Relaxed structures from a DFT study of MeCHO adsorbed on amorphous SiO2 with 4.1 Si-CH3 per nm²

They can include metastable forms and reference structures, such as a clean host or a free molecule. Learned potentials proposed many of the starting structures, and made any amorphous part.

A slab (C8H28O55Si29), relaxed in r2SCAN+rVV10 with the first 34 atoms held:
120
Lattice="12.0481 0 0 -0.1842 12.0409 0 0 0 32" pbc="T T F"
H 6.495 8.504 5
H 1.397 2.37 5.221
H 5.891 4.253 5.189
H 11.44 11.547 5.236
O 0.269 11.591 5.618
O 0.771 2.226 5.933
O 8.161 3.645 6.092
H 10.633 4.226 6.212
Si 6.606 3.958 6.436
Si 6.571 8.685 6.449
Si 0.771 0.764 6.654
O 7.192 10.182 6.744
H 2.94 4.14 6.884
Si 9.444 3.98 7.027
O 5.941 2.668 7.147
O 7.549 7.546 7.092
O 5.076 8.57 7.086
O 2.237 0.405 7.21
O 6.488 5.182 7.481
O 9.145 0.083 7.704
O 11.695 0.874 7.784
O 9.067 5.368 7.81
O 3.884 10.753 7.875
O 9.703 2.679 7.951
Si 7.654 6.183 7.968
Si 7.948 10.878 8
Si 3.326 0.06 8.346
Si 10.2 1.178 8.301
Si 4.285 9.267 8.312
O 8.806 9.659 8.647
O 2.967 8.441 8.835
O 6.863 11.426 9.101
O 5.329 9.28 9.562
O 2.308 11.819 9.685
Si 2.994 4.303 8.332
O 2.986 5.896 8.484
O 4.468 1.165 8.657
Si 5.356 2.517 8.666
O 4.364 3.744 8.989
O 1.774 3.616 9.153
O 7.335 6.442 9.534
Si 2.841 7.033 9.592
O 6.504 2.616 9.825
O 10.331 1.08 9.9
Si 9.222 9.478 10.205
O 1.409 6.827 10.327
O 10.698 10.044 10.446
O 11.698 3.267 10.559
O 4.14 7.033 10.579
Si 1.266 3.338 10.669
O 9.04 7.966 10.716
Si 7.105 11.448 10.711
O 9.012 3.139 10.812
Si 10.435 2.33 10.928
Si 4.976 8.401 10.915
Si 7.576 2.393 11.025
Si 7.7 7.083 10.973
Si 2.025 0.322 11.13
O 7.935 0.829 11.06
O 8.195 10.342 11.094
O 1.972 1.96 11.206
O 0.34 11.857 11.354
O 6.415 7.956 11.511
H 4.377 4.42 11.627
O 1.636 4.602 11.647
O 5.884 11.227 11.745
Si 1.161 6.164 11.796
O 3.968 9.257 11.843
Si 11.458 10.611 11.754
O 8.04 6.007 12.111
O 0.335 9.363 12.198
O 2.8 11.676 12.247
O 10.733 1.78 12.403
O 11.719 6.213 12.435
O 7.066 2.697 12.54
C 4.516 4.606 12.697
H 5.597 4.575 12.85
O 1.958 7.208 12.778
Si 3.386 10.315 12.931
O 10.42 11.203 12.868
H 4.116 5.581 12.966
H 4.179 2.482 13.212
H 10.382 4.32 13.17
H 8.89 3.473 13.295
Si 1.172 8.552 13.324
Si 6.004 11.181 13.407
Si 10.342 0.663 13.512
C 3.875 3.516 13.489
Si 8.582 5.868 13.657
H 7.132 9.066 13.663
H 8.326 10.351 13.72
C 9.467 4.253 13.759
O 6.231 0.658 13.941
O 8.781 0.969 13.87
Si 7.368 1.796 13.909
O 2.273 9.588 13.86
O 4.572 10.658 13.944
Si 11.347 6.643 14.008
O 9.757 6.97 14.005
C 7.324 10.073 14.033
O 3.084 3.695 14.386
O 0.084 8.036 14.394
H 6.357 5.481 14.7
H 6.8 7.183 14.689
H 0.399 0.766 14.751
H 9.735 3.96 14.772
H 11.972 4.367 14.83
C 7.188 6.173 14.831
C 11.388 0.844 15.008
H 7.282 10.052 15.125
C -0.053 5.389 15.202
H 0.992 5.631 15.405
H 11.232 1.811 15.489
C 7.116 2.754 15.457
H 6.099 3.153 15.472
H 7.809 3.566 15.648
H 11.165 0.062 15.736
H 7.533 6.099 15.865
H 11.457 5.427 16.152
H 7.187 2.041 16.282

A slab (C8H28O55Si29), relaxed in r2SCAN+rVV10 with the first 34 atoms held:
120
Lattice="12.0481 0 0 -0.1842 12.0409 0 0 0 32" pbc="T T F"
H 6.495 8.504 5
H 1.397 2.37 5.221
H 5.891 4.253 5.189
H 11.44 11.547 5.236
O 0.269 11.591 5.618
O 0.771 2.226 5.933
O 8.161 3.645 6.092
H 10.633 4.226 6.212
Si 6.606 3.958 6.436
Si 6.571 8.685 6.449
Si 0.771 0.764 6.654
O 7.192 10.182 6.744
H 2.94 4.14 6.884
Si 9.444 3.98 7.027
O 5.941 2.668 7.147
O 7.549 7.546 7.092
O 5.076 8.57 7.086
O 2.237 0.405 7.21
O 6.488 5.182 7.481
O 9.145 0.083 7.704
O 11.695 0.874 7.784
O 9.067 5.368 7.81
O 3.884 10.753 7.875
O 9.703 2.679 7.951
Si 7.654 6.183 7.968
Si 7.948 10.878 8
Si 3.326 0.06 8.346
Si 10.2 1.178 8.301
Si 4.285 9.267 8.312
O 8.806 9.659 8.647
O 2.967 8.441 8.835
O 6.863 11.426 9.101
O 5.329 9.28 9.562
O 2.308 11.819 9.685
Si 3 4.309 8.333
O 3.007 5.903 8.473
O 4.469 1.163 8.66
Si 5.357 2.517 8.666
O 4.362 3.739 8.989
O 1.774 3.642 9.166
O 7.335 6.453 9.529
Si 2.858 7.029 9.592
O 6.513 2.625 9.814
O 10.339 1.088 9.901
Si 9.219 9.485 10.205
O 1.43 6.798 10.331
O 10.698 10.05 10.439
O 11.708 3.275 10.586
O 4.15 7.032 10.584
Si 1.276 3.345 10.679
O 9.046 7.975 10.716
Si 7.104 11.461 10.712
O 9.02 3.144 10.82
Si 10.44 2.333 10.936
Si 4.988 8.398 10.919
Si 7.573 2.412 11.025
Si 7.709 7.084 10.968
Si 2.019 0.317 11.125
O 7.93 0.845 11.056
O 8.197 10.356 11.094
O 1.971 1.955 11.203
O 0.334 11.858 11.358
O 6.43 7.962 11.512
O 1.666 4.585 11.688
O 5.882 11.247 11.747
Si 1.184 6.154 11.806
Si 11.453 10.608 11.751
O 3.983 9.258 11.852
O 8.072 5.994 12.079
O 0.333 9.362 12.195
O 2.792 11.673 12.244
O 10.74 1.768 12.409
O 11.734 6.201 12.435
O 7.05 2.732 12.531
H 4.065 2.915 12.71
O 1.964 7.211 12.785
Si 3.384 10.313 12.928
O 10.407 11.192 12.863
H 10.398 4.323 13.139
H 8.931 3.439 13.291
Si 1.169 8.55 13.322
Si 5.985 11.223 13.41
Si 10.305 0.649 13.501
Si 8.574 5.839 13.636
C 3.785 3.23 13.737
C 9.491 4.239 13.739
H 7.063 9.099 13.74
H 8.297 10.347 13.701
O 8.741 0.963 13.827
H 1.85 2.365 13.825
O 6.184 0.709 13.931
Si 7.346 1.83 13.897
O 2.268 9.59 13.859
O 4.553 10.694 13.947
Si 11.341 6.638 13.999
O 9.751 6.944 14.005
C 7.297 10.117 14.055
O 4.303 4.198 14.24
H 3.133 1.344 14.445
C 2.768 2.376 14.42
O 0.074 8.034 14.386
H 6.295 5.471 14.482
C 7.136 6.112 14.75
H 6.799 7.148 14.662
H 0.311 0.598 14.838
H 9.776 3.963 14.752
H -0.061 4.37 14.827
C 11.305 0.805 15.035
H 7.286 10.146 15.148
C -0.043 5.392 15.201
H 2.566 2.738 15.426
H 0.996 5.657 15.411
H 11.226 1.805 15.466
C 7.168 2.758 15.472
H 6.204 3.267 15.492
H 7.943 3.486 15.686
H 10.965 0.086 15.784
H 7.391 5.939 15.797
H 11.464 5.422 16.149
H 7.169 2.012 16.271

A slab (C8H28O55Si29), relaxed in r2SCAN+rVV10 with the first 34 atoms held:
120
Lattice="12.0481 0 0 -0.1842 12.0409 0 0 0 32" pbc="T T F"
H 6.495 8.504 5
H 1.397 2.37 5.221
H 5.891 4.253 5.189
H 11.44 11.547 5.236
O 0.269 11.591 5.618
O 0.771 2.226 5.933
O 8.161 3.645 6.092
H 10.633 4.226 6.212
Si 6.606 3.958 6.436
Si 6.571 8.685 6.449
Si 0.771 0.764 6.654
O 7.192 10.182 6.744
H 2.94 4.14 6.884
Si 9.444 3.98 7.027
O 5.941 2.668 7.147
O 7.549 7.546 7.092
O 5.076 8.57 7.086
O 2.237 0.405 7.21
O 6.488 5.182 7.481
O 9.145 0.083 7.704
O 11.695 0.874 7.784
O 9.067 5.368 7.81
O 3.884 10.753 7.875
O 9.703 2.679 7.951
Si 7.654 6.183 7.968
Si 7.948 10.878 8
Si 3.326 0.06 8.346
Si 10.2 1.178 8.301
Si 4.285 9.267 8.312
O 8.806 9.659 8.647
O 2.967 8.441 8.835
O 6.863 11.426 9.101
O 5.329 9.28 9.562
O 2.308 11.819 9.685
Si 2.99 4.304 8.334
O 2.981 5.897 8.486
O 4.47 1.164 8.659
Si 5.354 2.52 8.665
O 4.358 3.743 8.988
O 1.766 3.623 9.155
O 7.33 6.452 9.528
Si 2.842 7.033 9.597
O 6.508 2.633 9.816
O 10.332 1.091 9.902
Si 9.223 9.488 10.205
O 1.412 6.829 10.339
O 10.702 10.047 10.443
O 11.708 3.271 10.587
O 4.141 7.029 10.585
Si 1.277 3.339 10.677
O 9.041 7.976 10.716
Si 7.105 11.459 10.71
O 9.016 3.146 10.832
Si 10.439 2.333 10.942
Si 4.98 8.397 10.915
Si 7.57 2.411 11.024
Si 7.705 7.088 10.963
Si 2.024 0.322 11.128
O 7.925 0.845 11.051
O 8.2 10.357 11.094
O 1.99 1.958 11.194
O 0.338 11.861 11.351
O 6.421 7.956 11.512
O 1.672 4.601 11.654
O 5.883 11.239 11.745
Si 1.171 6.155 11.803
O 3.976 9.255 11.848
Si 11.463 10.611 11.751
O 8.062 5.993 12.076
O 0.346 9.362 12.189
O 2.795 11.669 12.246
O 10.734 1.774 12.414
O 7.035 2.716 12.534
O 11.729 6.187 12.453
O 1.961 7.198 12.794
H 4.329 4.007 12.886
Si 3.383 10.31 12.93
O 10.425 11.194 12.867
H 8.864 3.486 13.311
H 10.378 4.294 13.294
Si 1.171 8.548 13.321
Si 5.993 11.201 13.406
Si 10.322 0.652 13.51
Si 8.564 5.881 13.634
H 7.115 9.093 13.65
H 8.316 10.368 13.723
O 8.744 0.942 13.807
H 3.643 1.748 13.766
C 9.421 4.257 13.815
O 6.197 0.682 13.942
Si 7.356 1.803 13.89
C 3.888 3.935 13.886
O 2.275 9.579 13.863
O 4.563 10.671 13.945
C 3.085 2.682 13.988
Si 11.33 6.645 14.011
O 9.742 6.981 13.983
C 7.312 10.095 14.033
H 3.29 4.819 14.102
O 1.916 2.637 14.293
H 6.241 5.654 14.439
O 0.074 8.037 14.385
H 4.729 3.865 14.583
H 6.843 7.293 14.631
C 7.115 6.241 14.727
H 0.315 0.748 14.848
H 9.606 3.97 14.848
H 0.015 4.407 14.855
C 11.293 0.82 15.053
H 7.269 10.062 15.125
H 7.165 3.828 15.345
C 11.917 5.409 15.258
H 11.12 1.79 15.523
C 7.214 2.751 15.467
H 0.833 5.751 15.64
H 11.02 0.037 15.764
H 7.334 6.056 15.78
H 6.311 2.421 15.983
H 8.064 2.526 16.114
H 11.236 5.347 16.109

A slab (C8H28O55Si29), relaxed in r2SCAN+rVV10 with the first 34 atoms held:
120
Lattice="12.0481 0 0 -0.1842 12.0409 0 0 0 32" pbc="T T F"
H 6.495 8.504 5
H 1.397 2.37 5.221
H 5.891 4.253 5.189
H 11.44 11.547 5.236
O 0.269 11.591 5.618
O 0.771 2.226 5.933
O 8.161 3.645 6.092
H 10.633 4.226 6.212
Si 6.606 3.958 6.436
Si 6.571 8.685 6.449
Si 0.771 0.764 6.654
O 7.192 10.182 6.744
H 2.94 4.14 6.884
Si 9.444 3.98 7.027
O 5.941 2.668 7.147
O 7.549 7.546 7.092
O 5.076 8.57 7.086
O 2.237 0.405 7.21
O 6.488 5.182 7.481
O 9.145 0.083 7.704
O 11.695 0.874 7.784
O 9.067 5.368 7.81
O 3.884 10.753 7.875
O 9.703 2.679 7.951
Si 7.654 6.183 7.968
Si 7.948 10.878 8
Si 3.326 0.06 8.346
Si 10.2 1.178 8.301
Si 4.285 9.267 8.312
O 8.806 9.659 8.647
O 2.967 8.441 8.835
O 6.863 11.426 9.101
O 5.329 9.28 9.562
O 2.308 11.819 9.685
Si 2.996 4.304 8.336
O 2.986 5.899 8.483
O 4.469 1.165 8.659
Si 5.357 2.518 8.666
O 4.367 3.746 8.985
O 1.781 3.627 9.175
O 7.336 6.452 9.53
Si 2.85 7.031 9.597
O 6.516 2.626 9.811
O 10.335 1.088 9.901
Si 9.234 9.485 10.2
O 1.425 6.818 10.347
O 10.714 10.044 10.432
O 11.713 3.268 10.59
O 4.152 7.028 10.581
Si 1.284 3.336 10.692
O 9.055 7.971 10.712
Si 7.11 11.448 10.712
O 9.017 3.14 10.83
Si 10.442 2.331 10.938
Si 4.981 8.401 10.913
Si 7.57 2.402 11.026
Si 7.709 7.098 10.959
Si 2.034 0.318 11.134
O 7.924 0.836 11.054
O 8.217 10.355 11.09
O 1.984 1.953 11.219
O 0.346 11.86 11.358
O 6.434 7.983 11.495
O 1.66 4.594 11.686
Si 11.466 10.61 11.745
Si 1.169 6.153 11.812
O 5.898 11.201 11.754
O 3.967 9.241 11.851
O 8.032 6.011 12.09
O 0.349 9.362 12.185
O 2.803 11.659 12.25
O 10.738 1.768 12.411
O 11.719 6.198 12.445
O 7.041 2.711 12.532
O 1.951 7.197 12.808
H 5.518 5.033 12.905
Si 3.389 10.302 12.937
O 10.42 11.188 12.858
H 8.885 3.464 13.295
H 10.399 4.278 13.283
Si 1.163 8.552 13.325
Si 6.008 11.18 13.417
Si 10.309 0.644 13.5
H 4.114 5.826 13.631
Si 8.566 5.842 13.625
H 6.051 7.32 13.72
H 8.321 10.305 13.658
O 8.743 0.95 13.818
C 9.44 4.237 13.797
C 5.104 5.414 13.84
O 6.201 0.665 13.931
Si 7.34 1.805 13.897
H 7.1 9.064 13.896
O 2.273 9.577 13.87
O 4.579 10.636 13.949
Si 11.31 6.656 13.999
O 9.717 6.962 13.977
C 7.342 10.111 14.085
C 5.989 6.493 14.432
O 0.049 8.05 14.378
H 4.994 4.58 14.536
O 7.326 5.99 14.654
H 0.329 0.686 14.807
H 9.61 3.957 14.835
H 11.965 4.406 14.875
C 11.314 0.813 15.028
C 11.926 5.429 15.244
H 7.395 10.251 15.168
H 7.253 3.839 15.35
H 11.176 1.793 15.487
C 7.177 2.761 15.46
H 0.889 5.724 15.532
H 4.48 7.453 15.621
H 11.036 0.052 15.76
C 5.472 7.016 15.754
H 6.2 2.53 15.888
H 11.314 5.443 16.149
H 7.934 2.43 16.175
H 6.137 7.782 16.151
H 5.403 6.204 16.482
